Relaxed structures from a DFT study of the 180° domain wall on (11-20) in wurtzite MgSe

They can include metastable forms and reference structures, such as a clean host or a free molecule. Learned potentials proposed many of the starting structures, and made any amorphous part.

The unit cell (MgSe), relaxed in r2SCAN+rVV10:
{"group": "P6_3mc", "cell": {"a": 4.335, "c": 6.586}, "sites": [["Mg", "2b", "1/3", "2/3", 0.0539], ["Se", "2b", "1/3", "2/3", 0.4461]]}

The unit cell (MgSe), relaxed in LDA:
{"group": "P6_3mc", "cell": {"a": 4.298, "c": 6.482}, "sites": [["Mg", "2b", "1/3", "2/3", 0.0526], ["Se", "2b", "1/3", "2/3", 0.4474]]}

The unit cell (MgSe), relaxed in HSE06:
{"group": "P6_3mc", "cell": {"a": 4.356, "c": 6.61}, "sites": [["Mg", "2b", "1/3", "2/3", 0.054], ["Se", "2b", "1/3", "2/3", 0.446]]}

The unit cell (MgSe), relaxed in r2SCAN:
{"group": "P6_3mc", "cell": {"a": 4.349, "c": 6.617}, "sites": [["Mg", "2b", "1/3", "2/3", 0.0543], ["Se", "2b", "1/3", "2/3", 0.4457]]}

The unit cell (MgSe), relaxed in PBEsol:
{"group": "P6_3mc", "cell": {"a": 4.347, "c": 6.546}, "sites": [["Mg", "2b", "1/3", "2/3", 0.0524], ["Se", "2b", "1/3", "2/3", 0.4476]]}
